Relaxed surfaces of Ti12Li8BrB32 (R-3m)

Miller indices refer to the conventional cell with roughly a = 6.1 Å, c = 50.5 Å. A slab's termination, or an adsorbate's site, needn't be the most stable one. Unless it was free, the lattice is the bulk crystal's, which may come from another functional.

A (0 2 -2 13) slab (160 B, 5 Br, 40 Li and 60 Ti atoms), relaxed in r2SCAN with the first 98 atoms held:
265
Lattice="6.0568 0 0 3.0284 40.7125 0 0 0 25.4547" pbc="T T F"
B 1.513 2.71 10.838
B 4.544 2.71 10.838
B 3.028 10.464 10.786
B 6.057 10.464 10.787
B 3.028 23.048 10.824
B 6.057 23.067 10.836
B 4.543 30.821 10.786
B 7.571 30.821 10.786
Ti 3.028 4.514 10.997
Ti 6.057 4.515 10.995
Ti 4.541 24.869 10.998
Ti 7.573 24.869 10.998
B 1.514 6.331 11.166
B 4.542 6.331 11.166
B 3.028 26.688 11.166
B 6.057 26.689 11.167
Li 1.471 0.528 11.446
Li 4.586 0.528 11.446
Li 3.028 20.842 11.508
Li 6.057 20.919 11.499
B 3.028 2.208 11.554
B 6.057 2.244 11.577
B 4.542 22.565 11.553
B 7.572 22.565 11.553
Br 3.028 18.088 11.702
B 6.057 33.932 11.826
B 3.028 33.968 11.85
B 1.515 13.611 11.851
B 4.542 13.611 11.851
Li 3.028 15.334 11.896
Li 6.057 15.258 11.904
Li 4.586 35.649 11.958
Li 7.528 35.649 11.958
B 3.028 9.489 12.238
B 6.057 9.488 12.236
B 4.542 29.845 12.237
B 7.571 29.845 12.237
Ti 1.516 11.307 12.406
Ti 4.541 11.307 12.406
Ti 3.028 31.663 12.407
Ti 6.057 31.662 12.408
B 1.514 5.356 12.617
B 4.543 5.356 12.617
B 3.028 13.129 12.579
B 6.057 13.109 12.568
B 3.028 25.712 12.617
B 6.057 25.712 12.617
B 4.544 33.467 12.566
B 7.57 33.467 12.566
Ti 3.028 7.178 12.79
Ti 6.057 7.178 12.79
Ti 4.543 27.534 12.79
Ti 7.571 27.534 12.79
B 3.028 1.227 13
B 6.057 1.247 13.012
B 1.514 9 12.962
B 4.543 9 12.962
B 4.541 21.602 13.013
B 7.572 21.602 13.013
B 3.028 29.356 12.963
B 6.057 29.356 12.962
Ti 1.516 3.049 13.174
Ti 4.541 3.049 13.174
Ti 3.028 23.407 13.171
Ti 6.057 23.406 13.173
B 3.028 4.867 13.342
B 6.057 4.868 13.343
B 4.543 25.223 13.342
B 7.571 25.223 13.342
Li 1.557 19.42 13.622
Li 4.499 19.42 13.622
B 1.515 0.745 13.728
B 4.542 0.745 13.728
B 6.057 21.1 13.73
Li 6.057 39.734 13.684
Li 3.028 39.811 13.675
B 3.028 21.136 13.753
Br 6.057 36.98 13.878
B 3.028 12.148 14.026
B 6.057 12.112 14.002
B 4.543 32.503 14.027
B 7.57 32.503 14.027
Li 1.471 13.828 14.134
Li 4.586 13.828 14.134
Li 3.028 34.15 14.08
Li 6.057 34.226 14.072
B 1.514 8.025 14.413
B 4.542 8.025 14.413
B 3.028 28.379 14.412
B 6.057 28.381 14.413
Ti 3.028 9.842 14.583
Ti 6.057 9.841 14.584
Ti 4.544 30.199 14.582
Ti 7.569 30.199 14.582
B 1.513 11.646 14.742
B 4.544 11.646 14.742
B 3.028 32.001 14.744
B 6.057 32.021 14.755
Li 3.028 17.828 6.951
Li 6.057 18.062 7.406
Li 4.485 38.435 7.507
Li 7.629 38.435 7.507
B 1.505 16.412 7.619
B 4.552 16.412 7.619
B 3.028 36.727 7.631
B 6.057 36.832 7.653
B 3.028 12.456 7.962
B 6.057 12.462 7.968
B 3.028 15.941 8.003
B 4.545 32.817 7.961
B 7.569 32.817 7.961
B 4.542 36.308 8.024
B 7.571 36.308 8.024
Ti 1.505 14.134 8.091
Ti 4.551 14.134 8.091
B 6.057 15.954 8.054
Ti 3.028 34.476 8.095
Ti 6.057 34.508 8.09
B 1.514 8.374 8.356
B 4.543 8.374 8.356
B 3.028 28.73 8.357
B 6.057 28.73 8.357
Ti 3.028 10.057 8.495
Ti 6.057 10.057 8.492
B 1.516 11.893 8.495
B 4.541 11.893 8.495
Ti 4.543 30.413 8.492
Ti 7.57 30.413 8.492
B 3.028 32.247 8.491
B 6.057 32.252 8.494
B 3.028 4.327 8.766
B 6.057 4.325 8.764
Ti 1.514 5.965 8.84
Ti 4.543 5.965 8.84
Br 6.057 20.1 8.835
B 4.543 24.679 8.769
B 7.57 24.679 8.769
Ti 3.028 26.314 8.839
Ti 6.057 26.315 8.84
B 3.028 7.805 8.893
B 6.057 7.806 8.892
B 4.542 28.161 8.893
B 7.571 28.161 8.893
Li 4.6 22.346 9.248
Li 7.514 22.346 9.248
Br 3.028 39.974 9.199
Li 6.057 2.019 9.285
Li 3.028 2.095 9.279
B 1.513 3.748 9.358
B 4.544 3.748 9.358
B 3.028 24.091 9.353
B 6.057 24.111 9.373
B 3.028 14.962 9.594
B 6.057 14.987 9.632
B 4.541 35.344 9.624
B 7.573 35.344 9.624
Li 1.567 16.789 9.793
Li 4.49 16.789 9.793
Li 3.028 37.148 9.754
Li 6.057 37.065 9.778
B 1.514 10.922 10.039
B 4.543 10.922 10.039
B 3.028 31.279 10.039
B 6.057 31.277 10.037
Ti 3.028 12.722 10.274
Ti 6.057 12.723 10.271
Ti 4.541 33.078 10.266
Ti 7.573 33.078 10.266
B 3.028 6.823 10.424
B 6.057 6.823 10.424
B 1.515 14.555 10.373
B 4.541 14.555 10.373
B 4.543 27.178 10.424
B 7.571 27.178 10.424
B 3.028 34.928 10.387
B 6.057 34.906 10.376
Ti 1.514 8.64 10.657
Ti 4.543 8.64 10.657
Ti 3.028 28.996 10.657
Ti 6.057 28.996 10.656
B 3.028 3.911 14.807
B 6.057 3.91 14.808
B 4.542 24.265 14.806
B 7.571 24.265 14.806
Ti 1.514 5.722 14.925
Ti 4.543 5.722 14.925
Ti 3.028 26.077 14.926
Ti 6.057 26.077 14.925
B 3.028 7.535 15.157
B 6.057 7.534 15.157
B 6.057 20.143 15.192
B 3.028 20.166 15.205
B 4.542 27.89 15.156
B 7.571 27.89 15.156
B 4.544 40.526 15.209
B 7.57 40.526 15.209
Ti 3.028 1.642 15.302
Ti 6.057 1.635 15.307
Ti 4.544 21.996 15.316
Ti 7.57 21.996 15.316
B 1.514 3.44 15.546
B 4.543 3.44 15.546
B 3.028 23.798 15.548
B 6.057 23.795 15.545
Li 6.057 17.926 15.828
Li 3.028 18.008 15.803
Li 4.598 38.336 15.866
Li 7.515 38.336 15.866
B 1.513 19.728 15.956
B 4.544 19.728 15.956
B 3.028 40.086 15.952
B 6.057 40.131 15.979
B 1.513 10.609 16.221
B 4.544 10.609 16.221
B 3.028 30.956 16.224
B 6.057 30.959 16.225
Li 3.028 12.262 16.3
Li 6.057 12.337 16.294
Li 4.54 32.602 16.301
Li 7.574 32.602 16.301
Br 6.057 15.094 16.38
B 3.028 6.553 16.69
B 6.057 6.552 16.69
Ti 1.514 8.392 16.741
Ti 4.543 8.392 16.741
B 4.543 26.909 16.693
B 7.571 26.909 16.693
Ti 3.028 28.74 16.738
Ti 6.057 28.743 16.738
B 3.028 10.029 16.814
B 6.057 10.032 16.816
B 4.542 30.377 16.815
B 7.571 30.377 16.815
B 1.515 2.461 17.086
B 4.542 2.461 17.086
Ti 3.028 4.301 17.094
Ti 6.057 4.301 17.096
B 3.028 22.821 17.091
B 6.057 22.825 17.093
Ti 4.542 24.658 17.093
Ti 7.572 24.658 17.093
B 1.514 5.984 17.226
B 4.543 5.984 17.226
B 3.028 26.342 17.229
B 6.057 26.34 17.228
Ti 1.511 0.211 17.487
Ti 4.546 0.211 17.487
Ti 3.028 20.563 17.491
Ti 6.057 20.594 17.483
B 3.028 39.1 17.527
B 3.028 1.901 17.615
B 6.057 1.893 17.613
B 1.514 18.764 17.557
B 4.543 18.764 17.557
B 4.541 22.253 17.621
B 7.573 22.253 17.621
B 6.057 39.141 17.565
B 3.028 18.239 17.928
B 6.057 18.344 17.95
Li 1.456 16.636 18.071
Li 4.601 16.636 18.071
B 4.542 38.684 18.061
B 7.571 38.684 18.061
Li 3.028 37.665 19.156
Li 6.057 37.757 19.236

A (10-14) slab (96 B, 3 Br, 24 Li and 36 Ti atoms), relaxed in r2SCAN with the first 94 atoms held:
159
Lattice="6.0568 0 0 0 18.2792 0 0 0 31.4223" pbc="T T F"
B 0 9.434 11.983
B 3.028 9.435 11.982
B 1.513 16.355 11.955
B 4.544 16.355 11.955
Li 0 4.515 12.128
Li 3.028 4.48 12.196
Ti 1.514 11.255 12.175
Ti 4.543 11.255 12.175
Li 0 18.03 12.154
Li 3.028 17.995 12.223
B 1.516 6.154 12.396
B 4.541 6.154 12.396
B 0 13.074 12.368
B 3.028 13.076 12.368
B 0 6.474 13.21
B 3.028 6.513 13.193
B 1.514 13.409 13.175
B 4.543 13.409 13.175
Ti 1.513 8.288 13.405
Ti 4.544 8.288 13.405
Ti 0 15.226 13.371
Ti 3.028 15.225 13.37
B 0 10.104 13.598
B 3.028 10.104 13.598
B 1.513 17.04 13.565
B 4.543 17.04 13.565
B 1.514 10.437 14.406
B 4.542 10.437 14.406
B 0 17.38 14.37
B 3.028 17.36 14.38
Li 1.557 0.783 14.646
Li 4.499 0.783 14.646
Br 3.028 3.119 14.598
Li 1.557 5.455 14.55
Li 4.499 5.455 14.55
Ti 0 12.258 14.598
Ti 3.028 12.258 14.598
B 0 7.136 14.827
B 3.028 7.157 14.817
B 1.514 14.079 14.79
B 4.542 14.079 14.79
B 1.513 7.477 15.632
B 4.543 7.477 15.632
B 0 14.413 15.599
B 3.028 14.413 15.599
Ti 0 9.291 15.825
Ti 3.028 9.291 15.827
Ti 1.513 16.228 15.792
Ti 4.544 16.228 15.792
B 1.514 11.107 16.021
B 4.543 11.107 16.021
B 0 18.043 15.987
B 3.028 18.003 16.004
B 1.516 0.083 16.801
B 4.541 0.083 16.801
B 0 11.442 16.829
B 3.028 11.441 16.829
Li 3.028 1.758 17
Li 0 6.487 17.042
Li 3.028 6.522 16.974
Ti 1.514 13.262 17.021
Ti 4.543 13.262 17.021
Li 0 1.723 17.069
B 1.513 8.161 17.242
B 4.544 8.161 17.242
B 0 15.083 17.214
B 3.028 15.081 17.214
B 0 8.52 18.039
B 1.515 15.416 18.021
B 4.542 15.416 18.021
B 3.028 8.481 18.056
Ti 0 17.232 18.216
Ti 3.028 17.233 18.218
Ti 1.516 10.295 18.251
Ti 4.541 10.295 18.251
B 1.515 0.768 18.411
B 4.542 0.768 18.411
B 0 12.111 18.444
B 3.028 12.111 18.444
B 0 1.087 19.226
B 3.028 1.108 19.216
B 1.514 12.444 19.253
B 4.543 12.444 19.253
Br 0 5.126 19.445
Li 1.471 7.462 19.396
Li 4.586 7.462 19.396
Ti 0 14.265 19.445
Ti 3.028 14.265 19.445
Li 1.471 2.79 19.493
Li 4.586 2.79 19.493
B 1.514 16.086 19.637
B 4.543 16.086 19.637
B 3.028 9.143 19.673
B 0 9.164 19.663
Li 0 2.535 7.443
B 1.518 4.292 7.78
B 4.538 4.292 7.78
B 0 4.607 8.146
B 3.028 4.521 8.225
Ti 1.522 6.424 8.615
Ti 4.535 6.424 8.615
B 0 8.07 8.813
B 3.028 8.076 8.816
Br 0 0.859 9.342
B 1.513 8.511 9.456
B 4.544 8.511 9.456
Li 1.501 3.405 9.767
Li 4.556 3.405 9.767
Ti 0 10.309 9.81
Ti 3.028 10.308 9.809
Li 1.454 16.932 9.785
Li 4.602 16.932 9.785
B 0 5.21 9.935
B 3.028 5.192 9.942
B 1.514 11.998 9.998
B 4.542 11.998 9.998
B 0 12.442 10.652
B 3.028 12.429 10.664
B 1.513 5.491 10.767
B 4.544 5.491 10.767
Ti 0 7.314 11.015
Ti 3.028 7.311 11.011
Ti 1.514 14.222 11.009
Ti 4.543 14.222 11.009
B 1.514 9.136 11.154
B 4.543 9.136 11.154
B 0 15.922 11.21
B 3.028 15.975 11.175
B 1.513 9.599 20.406
B 4.543 9.599 20.406
B 0 16.383 20.464
B 3.028 16.385 20.463
Ti 0 11.301 20.595
Ti 3.028 11.262 20.639
Ti 1.516 18.209 20.604
Ti 4.54 18.209 20.604
B 0 1.706 20.872
B 3.028 1.756 20.85
B 1.514 13.083 20.964
B 4.543 13.083 20.964
B 0 13.525 21.622
B 3.028 13.524 21.622
B 1.512 2.04 21.678
B 4.545 2.04 21.678
Li 0 3.803 21.739
Ti 1.516 15.211 21.812
Ti 4.541 15.211 21.812
Li 3.028 3.772 21.856
Li 0 8.868 21.947
B 0 17.01 22.154
B 3.028 17.01 22.156
B 1.515 17.445 22.798
B 4.542 17.445 22.798
Ti 0 0.793 23.016
Ti 3.028 0.8 23.005
B 1.518 2.75 23.39
B 4.539 2.75 23.39
B 3.028 2.947 23.824
B 0 2.979 23.776

A (10-17) slab (96 B, 3 Br, 24 Li and 36 Ti atoms), relaxed in r2SCAN with the first 60 atoms held:
159
Lattice="6.0568 0 0 -3.0284 20.8569 0 0 0 28.3721" pbc="T T F"
Li 1.471 6.629 11.597
Li 4.586 6.629 11.597
B 0 4.911 11.733
B 3.028 4.929 11.719
B -1.516 14.408 12.407
B 1.516 14.408 12.407
Li 0 12.751 12.528
Li 3.028 12.733 12.602
B 0 18.529 12.659
B 3.028 18.529 12.659
B 1.514 1.816 12.895
B 4.543 1.816 12.895
Ti -1.513 16.718 12.893
Ti 1.513 16.718 12.893
Ti 0 0 13.131
Ti 3.028 0 13.131
B 3.028 5.949 13.138
B 0 14.908 13.125
B 3.028 14.942 13.099
B 0 5.915 13.164
Ti 1.516 4.139 13.37
Ti 4.541 4.139 13.37
B -1.514 19.041 13.368
B 1.514 19.041 13.368
B 0 2.328 13.604
B 3.028 2.328 13.604
Li 0 8.124 13.66
Li 3.028 8.106 13.735
B 1.513 6.449 13.855
B 4.544 6.449 13.855
B 0 15.928 14.544
B 3.028 15.946 14.529
Li -1.557 14.228 14.665
Li 1.557 14.228 14.665
B -1.514 20.068 14.783
B 1.514 20.068 14.783
B 0 3.353 15.02
B 3.028 3.355 15.019
Ti 0 18.256 15.014
Ti 3.028 18.257 15.016
B -1.513 16.446 15.248
B 1.513 16.446 15.248
Ti 1.514 1.539 15.255
Ti 4.543 1.539 15.255
B 1.513 7.489 15.262
B 4.543 7.489 15.262
Br 3.028 11.967 15.255
Ti 0 5.679 15.496
Ti 3.028 5.678 15.494
B 0 20.582 15.49
B 3.028 20.58 15.491
B 1.514 3.867 15.727
B 4.543 3.867 15.727
Li 1.557 9.707 15.845
Li 4.499 9.707 15.845
B 0 8.007 15.966
B 3.028 7.989 15.981
B -1.513 17.486 16.655
B 1.513 17.486 16.655
Li 3.028 15.829 16.775
Li 1.513 3.258 7.368
Li 4.543 3.258 7.368
B -1.517 11.531 8.354
B 1.517 11.531 8.354
Li 0 9.749 8.548
B 0 15.448 8.481
B 3.028 15.452 8.482
B 0 11.935 8.624
B 3.028 11.853 8.734
Ti -1.521 13.802 8.665
Ti 1.521 13.802 8.665
B -1.514 19.534 8.732
B 1.514 19.534 8.732
B 0 2.783 8.936
B 3.028 2.784 8.935
Ti 0 17.854 8.929
Ti 3.028 17.853 8.928
B -1.513 16.025 9.004
B 1.513 16.025 9.004
Ti 1.515 1.056 9.191
Ti 4.542 1.056 9.191
B 0 20.106 9.268
B 3.028 20.104 9.271
Li 0 4.993 9.454
Li 3.028 4.999 9.45
B 1.514 3.347 9.583
B 4.543 3.347 9.583
B 0 12.939 10.226
B 3.028 12.908 10.244
Li -1.491 11.147 10.497
Li 1.491 11.147 10.497
B -1.515 17.032 10.507
B 1.515 17.032 10.507
B 0 0.267 10.766
B 3.028 0.268 10.767
Ti 0 15.23 10.796
Ti 3.028 15.221 10.792
B 1.513 4.407 11.008
B 4.543 4.407 11.008
Br 0 8.988 11.033
B -1.512 13.392 10.976
B 1.512 13.392 10.976
Ti -1.515 19.33 11.045
Ti 1.515 19.33 11.045
Ti 0 2.604 11.244
Ti 3.028 2.607 11.243
B 0 17.525 11.229
B 3.028 17.526 11.228
B 1.514 0.791 11.47
B 4.542 0.791 11.47
B 0 0.743 16.923
B 3.028 0.746 16.915
Li 0 15.803 16.902
Ti -1.516 19.796 17.118
Ti 1.516 19.796 17.118
B 1.514 4.87 17.155
B 4.542 4.87 17.155
Ti 0 3.064 17.345
Ti 3.028 3.065 17.343
B 0 18.03 17.338
B 0 9.019 17.411
B 3.028 8.971 17.444
B 3.028 17.981 17.399
B 1.51 1.262 17.631
B 4.546 1.262 17.631
Ti 1.512 7.176 17.589
Ti 4.545 7.176 17.589
Li 3.028 11.228 17.823
B 0 5.364 17.875
B 3.028 5.362 17.877
Li 0 11.261 17.96
B 1.516 9.479 18.155
B 4.541 9.479 18.155
B 3.028 19.043 18.82
B 0 19.054 18.786
Li -1.436 17.26 18.943
Li 1.436 17.26 18.943
B 1.514 2.284 19.127
B 4.543 2.284 19.127
Ti 0 0.443 19.249
Ti 3.028 0.47 19.195
Br 0 15.056 19.279
B 0 6.364 19.373
B 3.028 6.365 19.371
B -1.51 19.64 19.396
B 1.51 19.64 19.396
Ti 1.512 4.541 19.458
Ti 4.545 4.541 19.458
B 0 2.864 19.655
B 3.028 2.866 19.653
Ti 0 8.567 19.729
Ti 3.028 8.565 19.742
B -1.511 10.545 19.672
B 1.511 10.545 19.672
B 1.514 6.935 19.898
B 4.543 6.935 19.898
B 3.028 10.862 19.996
B 0 10.837 20.056
Li 0 19.231 21.064
